Relaxed crystal structures

Cs2C2 (P-62m), relaxed in r2SCAN:
{"group": "P-62m", "cell": {"a": 8.61, "c": 5.966}, "sites": [["Cs", "3f", 0.2667, 0, 0], ["Cs", "3g", 0.5987, 0, 0.5], ["C", "2e", 0, 0, 0.3945], ["C", "4h", "1/3", "2/3", 0.1057]]}

CsCN (R3m), relaxed in r2SCAN:
{"group": "R3m", "cell": {"a": 5.774, "c": 7.914}, "sites": [["Cs", "3a", 0, 0, 0], ["C", "3a", 0, 0, 0.4397], ["N", "3a", 0, 0, 0.5876]]}

Li3C2I (R3m), relaxed in r2SCAN:
{"group": "R3m", "cell": {"a": 4.002, "c": 24.654}, "sites": [["C", "3a", 0, 0, 0.0311], ["C", "3a", 0, 0, 0.9803], ["Li", "3a", 0, 0, 0.1159], ["Li", "3a", 0, 0, 0.3646], ["Li", "3a", 0, 0, 0.6134], ["I", "3a", 0, 0, 0.4997]]}

Li3C2I (Cm), relaxed in r2SCAN:
{"group": "Cm", "cell": {"a": 8.157, "b": 4.046, "c": 7.435, "beta": 110.53}, "sites": [["C", "2a", 0.087, 0, 0.051], ["C", "2a", 0.9282, 0, 1.0296], ["Li", "2a", 0.1339, 0, 0.3626], ["Li", "2a", 0.3597, 0, 0.1076], ["Li", "2a", 0.6429, 0, 0.9323], ["I", "2a", 0.5001, 0, 0.5207]]}

Li3C2Br (Cm), relaxed in r2SCAN:
{"group": "Cm", "cell": {"a": 7.52, "b": 3.799, "c": 7.159, "beta": 104.83}, "sites": [["C", "2a", 0.09, 0, 0.054], ["C", "2a", 0.9271, 0, -0.046], ["Li", "2a", 0.1655, 0, 0.3657], ["Li", "2a", 0.3823, 0, 0.0973], ["Li", "2a", 0.6318, 0, 0.8645], ["Br", "2a", 0.5097, 0, 0.485]]}

Cs3C2Br (Cm), relaxed in r2SCAN:
{"group": "Cm", "cell": {"a": 10.808, "b": 5.364, "c": 10.29, "beta": 109.01}, "sites": [["C", "2a", 0.07, 0, 0.042], ["C", "2a", 0.9522, 0, 0.9653], ["Cs", "2a", 0.1692, 0, 0.3744], ["Cs", "2a", 0.3852, 0, 0.0984], ["Cs", "2a", 0.6106, 0, 0.8485], ["Br", "2a", 0.5121, 0, 0.4745]]}
